Relaxed crystal structures

TlBiSb (P-6m2), relaxed in r2SCAN+rVV10:
{"group": "P-6m2", "cell": {"a": 5.588, "c": 3.327}, "sites": [["Tl", "1a", 0, 0, 0], ["Bi", "1d", "1/3", "2/3", 0.5], ["Sb", "1f", "2/3", "1/3", 0.5]]}

HgBiSb (Cm), relaxed in r2SCAN+rVV10:
{"group": "Cm", "cell": {"a": 13.715, "b": 4.298, "c": 6.474, "beta": 107.76}, "sites": [["Hg", "2a", 0, 0, 0], ["Hg", "2a", 0.005, 0, 0.5066], ["Bi", "2a", 0.3315, 0, 0.7565], ["Bi", "2a", 0.3338, 0, 0.2871], ["Sb", "2a", 0.6671, 0, 0.14], ["Sb", "2a", 0.6672, 0, 0.6939]]}

IrCuSb (P63/mmc), relaxed in r2SCAN+rVV10:
{"group": "P6_3/mmc", "cell": {"a": 4.394, "c": 5.622}, "sites": [["Ir", "2a", 0, 0, 0], ["Cu", "2d", "1/3", "2/3", 0.75], ["Sb", "2c", "1/3", "2/3", 0.25]]}

IrCuSb (P63/mmc), relaxed in r2SCAN+rVV10:
{"group": "P6_3/mmc", "cell": {"a": 4.518, "c": 5.483}, "sites": [["Cu", "2a", 0, 0, 0], ["Ir", "2d", "1/3", "2/3", 0.75], ["Sb", "2c", "1/3", "2/3", 0.25]]}

HgPbSb (P-6m2), relaxed in r2SCAN+rVV10:
{"group": "P-6m2", "cell": {"a": 5.635, "c": 3.12}, "sites": [["Hg", "1a", 0, 0, 0], ["Pb", "1c", "1/3", "2/3", 0], ["Sb", "1e", "2/3", "1/3", 0]]}

NaBiSb (P-6m2), relaxed in r2SCAN+rVV10:
{"group": "P-6m2", "cell": {"a": 5.538, "c": 3.258}, "sites": [["Na", "1a", 0, 0, 0], ["Bi", "1d", "1/3", "2/3", 0.5], ["Sb", "1f", "2/3", "1/3", 0.5]]}

BaBiSb (P-6m2), relaxed in PBEsol:
{"group": "P-6m2", "cell": {"a": 5.23, "c": 4.562}, "sites": [["Ba", "1a", 0, 0, 0], ["Bi", "1d", "1/3", "2/3", 0.5], ["Sb", "1f", "2/3", "1/3", 0.5]]}
